Relaxed structures: P42/nmc Nb4O5(201) on P63/mmc InGaO3(10-10)

1 cell of Nb4O5(201) on 2 of InGaO3(10-10), with [010] along [1-210]; the film is strained by +3.0% and +0.0% in the plane and −1.0% along its normal. The learned potential PET-MAD placed the film on the substrate, for up to three pairs of terminations. DFT then relaxed up to 6 Å on each side of the interface, with the rest of the substrate held and the rest of the film rigid, and the same atoms of each slab alone.

The interface (28 Ga, 28 In, 40 Nb and 134 O atoms), relaxed in r2SCAN+rVV10:
230
Lattice="6.643 0 0 0 12.0271 0 0 0 46.08" pbc="T T F"
O 1.665 1.183 6.585
O 4.986 1.183 6.585
O 1.665 4.82 6.577
O 4.987 4.82 6.577
Ga 1.663 3.003 6.928
Ga 4.985 3.003 6.928
In 0.003 0.187 7.623
In 3.324 0.187 7.623
In 0.003 5.812 7.621
In 3.325 5.812 7.621
O -0.001 9.025 7.715
O 3.321 9.025 7.715
O 0.002 3.008 7.814
O 3.324 3.008 7.814
O 1.663 6.902 8.446
O 4.984 6.902 8.446
Ga 1.66 9.018 8.469
Ga 4.982 9.018 8.469
O 1.664 11.135 8.454
O 4.985 11.135 8.454
O 0.002 1.067 9.625
O 3.323 1.067 9.625
O 0.001 4.945 9.624
O 3.323 4.945 9.624
Ga 0 3.006 9.703
Ga 3.322 3.006 9.703
O 1.66 9.018 10.44
O 4.981 9.018 10.44
In 1.662 6.059 10.494
In 4.983 6.059 10.494
In 1.662 11.98 10.495
In 4.983 11.98 10.495
O 1.661 3.007 10.558
O 4.983 3.007 10.558
Ga 0 9.019 11.422
Ga 3.321 9.019 11.422
O 0.001 7.069 11.455
O 3.322 7.069 11.455
O 0.001 10.968 11.457
O 3.322 10.968 11.457
O 1.661 1.052 12.423
O 4.982 1.052 12.423
Ga 1.661 3.007 12.423
Ga 4.982 3.007 12.423
O 1.661 4.962 12.423
O 4.982 4.962 12.423
In 0 0 13.382
In 3.322 0 13.382
O 0 3.007 13.382
O 3.322 3.007 13.382
In 0 6.014 13.382
In 3.322 6.014 13.382
O 0 9.02 13.382
O 3.322 9.02 13.382
O 1.661 7.065 14.341
O 4.982 7.065 14.341
Ga 1.661 9.02 14.341
Ga 4.982 9.02 14.341
O 1.661 10.976 14.341
O 4.982 10.976 14.341
O 0 1.052 15.299
O 3.322 1.052 15.299
Ga 0 3.007 15.299
Ga 3.322 3.007 15.299
O 0 4.962 15.299
O 3.322 4.962 15.299
In 1.661 0 16.258
In 4.982 0 16.258
O 1.661 3.007 16.258
O 4.982 3.007 16.258
In 1.661 6.014 16.258
In 4.982 6.014 16.258
O 1.661 9.02 16.258
O 4.982 9.02 16.258
O 0 7.065 17.217
O 3.322 7.065 17.217
Ga 0 9.02 17.217
Ga 3.322 9.02 17.217
O 0 10.976 17.217
O 3.322 10.976 17.217
O 1.661 1.052 18.176
O 4.982 1.052 18.176
Ga 1.661 3.007 18.176
Ga 4.982 3.007 18.176
O 1.661 4.962 18.176
O 4.982 4.962 18.176
In 0 0 19.135
In 3.322 0 19.135
O 0 3.007 19.135
O 3.322 3.007 19.135
In 0 6.014 19.135
In 3.322 6.014 19.135
O 0 9.02 19.135
O 3.322 9.02 19.135
O 1.661 7.065 20.094
O 4.982 7.065 20.094
Ga 1.661 9.02 20.094
Ga 4.982 9.02 20.094
O 1.661 10.976 20.094
O 4.982 10.976 20.094
O 0 4.958 21.037
O 0 1.051 21.069
O 3.321 1.073 21.058
Ga 0 3.012 21.065
Ga 3.322 3.003 21.088
O 3.322 4.941 21.057
In 1.661 0.016 22.018
In 4.982 0.017 22.018
In 1.661 5.961 22.017
In 4.982 5.961 22.017
O 1.67 9.032 21.981
O 4.973 9.033 21.981
O 1.636 3.044 22.062
O 5.008 3.045 22.062
O 0 7.107 22.829
Ga 3.321 8.945 22.849
Ga 0 9.064 22.857
O 3.322 10.987 22.909
O 3.321 6.963 23.009
O -0.001 10.993 23.014
O 1.711 1.079 23.964
O 4.931 1.079 23.964
Ga 1.639 3.024 24.015
Ga 5.005 3.024 24.014
O 1.436 4.997 24.029
O 5.207 4.996 24.028
O 3.322 3.351 24.673
O 3.321 9.099 24.693
In 0 6.357 24.846
O 0 8.737 24.769
In 3.321 11.947 24.869
In 0 0.181 24.96
In 3.322 5.615 24.972
O 0 2.79 25.194
Ga 1.701 8.989 25.574
Ga 4.941 8.989 25.574
O 1.574 10.881 25.642
O 5.068 10.881 25.642
O 1.867 7.082 25.867
O 4.777 7.082 25.866
O 3.321 0.337 27.005
O 1.841 3.131 27.025
O 4.801 3.131 27.025
Nb 6.642 2.342 27.234
O 1.893 9.156 27.488
O 4.748 9.156 27.488
Nb 1.313 11.245 27.717
Nb 5.329 11.245 27.717
Nb 3.321 7.494 27.771
Nb 3.321 2.042 28.083
Nb 2.012 4.801 28.149
Nb 4.629 4.801 28.15
Nb 6.642 8.413 28.122
O 1.418 6.815 28.382
O 5.223 6.815 28.382
O 1.347 1.221 28.557
O 5.295 1.221 28.557
O 6.642 3.874 28.597
O 3.321 8.009 29.66
O 1.883 10.904 29.654
O 4.758 10.904 29.654
O 1.903 5.133 30.207
O 4.737 5.133 30.207
Nb 6.642 9.985 30.193
Nb 3.32 3.587 30.47
Nb 1.332 7.139 30.463
Nb 5.309 7.14 30.463
Nb 1.943 0.834 30.589
Nb 4.699 0.834 30.589
Nb 6.642 4.322 30.763
Nb 3.321 10.039 30.9
O 1.417 2.8 31.024
O 5.223 2.8 31.025
O 0 0.001 31.178
O 1.456 9.088 31.394
O 5.185 9.089 31.394
O 1.899 6.798 32.404
O 4.742 6.8 32.403
O 3.32 3.917 32.587
O 1.902 1.054 32.799
O 4.743 1.051 32.799
Nb 6.641 5.92 32.907
Nb 1.356 3.07 33.134
Nb 5.283 3.072 33.135
Nb 3.32 11.549 33.123
Nb -0.001 0.254 33.395
Nb 1.96 8.732 33.383
Nb 4.679 8.736 33.383
Nb 3.321 5.891 33.611
O 1.418 10.754 33.716
O 5.221 10.753 33.718
O 6.642 7.884 33.931
O 1.419 5.008 34.112
O 5.222 5.007 34.114
O 1.868 2.734 35.128
O 4.771 2.734 35.129
O 3.318 11.851 35.281
O 1.881 8.997 35.503
O 4.758 8.996 35.501
Nb 6.642 1.791 35.556
Nb 3.32 7.492 35.766
Nb 1.358 10.986 35.847
Nb 5.281 10.99 35.847
Nb 2.014 4.674 36.072
Nb 4.626 4.674 36.072
Nb 6.641 8.181 36.123
Nb 3.319 1.828 36.316
O 1.441 6.647 36.374
O 5.197 6.648 36.373
O 1.439 0.893 36.813
O 5.198 0.894 36.808
O 0 3.785 36.751
O 1.912 10.595 37.814
O 4.722 10.6 37.813
O 3.319 7.899 37.897
O 1.893 4.904 38.278
O 4.746 4.901 38.276
Nb 1.303 7.004 38.423
Nb 5.338 7.01 38.42
Nb 6.639 9.719 38.377
Nb 3.32 3.245 38.522
Nb 6.642 4.043 38.623
Nb 1.87 0.643 38.727
Nb 4.773 0.646 38.729
Nb 3.32 9.661 38.988
O 1.409 2.571 39.19
O 5.23 2.571 39.2
O 6.642 11.933 39.228
O 1.592 8.759 39.523
O 5.049 8.759 39.529

The strained slab of P42/nmc Nb4O5(201) alone (40 Nb and 50 O atoms), relaxed in r2SCAN+rVV10:
90
Lattice="6.643 0 0 0 12.0271 0 0 0 25.6" pbc="T T F"
O 1.77 3.137 6.588
O 4.855 3.136 6.588
O 3.313 0.027 6.829
O 1.899 9.29 6.861
O 4.726 9.291 6.861
Nb 1.43 11.192 7.363
Nb 5.195 11.193 7.364
Nb 6.634 2.527 7.508
Nb 3.313 7.845 7.453
Nb 6.634 8.582 7.504
Nb 2.03 4.913 7.606
Nb 4.596 4.913 7.606
Nb 3.312 2.157 7.65
O 5.184 6.972 7.75
O 6.635 4.484 7.84
O 1.442 6.973 7.75
O 1.367 1.204 8.213
O 5.258 1.206 8.213
O 3.313 8.109 9.284
O 1.89 10.933 9.257
O 4.736 10.934 9.257
O 1.869 5.205 9.669
O 4.756 5.205 9.669
Nb 6.634 10.023 9.727
Nb 3.312 3.668 9.948
Nb 1.286 7.182 9.979
Nb 5.34 7.182 9.98
Nb 1.965 0.853 10.21
Nb 4.661 0.853 10.21
Nb 6.634 4.352 10.257
Nb 3.313 10.049 10.517
O 1.432 2.841 10.566
O 5.193 2.842 10.567
O 6.635 11.996 10.763
O 1.434 9.115 10.943
O 5.192 9.116 10.943
O 1.891 6.821 11.944
O 4.734 6.822 11.943
O 3.312 3.94 12.126
O 1.895 1.077 12.338
O 4.735 1.074 12.338
Nb 6.634 5.942 12.446
Nb 1.348 3.093 12.673
Nb 5.275 3.095 12.674
Nb 3.312 11.572 12.663
Nb 6.635 0.277 12.934
Nb 1.952 8.755 12.922
Nb 4.671 8.759 12.923
Nb 3.313 5.914 13.151
O 1.41 10.776 13.256
O 5.213 10.776 13.257
O 6.634 7.907 13.47
O 1.412 5.03 13.652
O 5.214 5.03 13.654
O 1.86 2.756 14.668
O 4.763 2.757 14.669
O 3.31 11.874 14.821
O 1.873 9.019 15.042
O 4.75 9.019 15.04
Nb 6.634 1.814 15.095
Nb 3.312 7.514 15.305
Nb 1.35 11.009 15.387
Nb 5.274 11.013 15.386
Nb 2.006 4.697 15.612
Nb 4.618 4.697 15.611
Nb 6.633 8.204 15.663
Nb 3.311 1.851 15.855
O 1.433 6.67 15.913
O 5.189 6.67 15.913
O 5.19 0.917 16.348
O 6.636 3.808 16.291
O 1.431 0.916 16.353
O 3.312 7.922 17.436
O 1.904 10.618 17.354
O 4.715 10.622 17.352
O 1.886 4.927 17.817
O 4.738 4.923 17.816
Nb 6.631 9.742 17.917
Nb 1.295 7.027 17.963
Nb 5.33 7.032 17.96
Nb 3.312 3.268 18.061
Nb 6.634 4.066 18.162
Nb 1.862 0.666 18.267
Nb 4.765 0.669 18.268
Nb 3.312 9.684 18.527
O 1.401 2.594 18.73
O 5.222 2.594 18.739
O 6.635 11.956 18.768
O 1.584 8.782 19.063
O 5.042 8.782 19.069
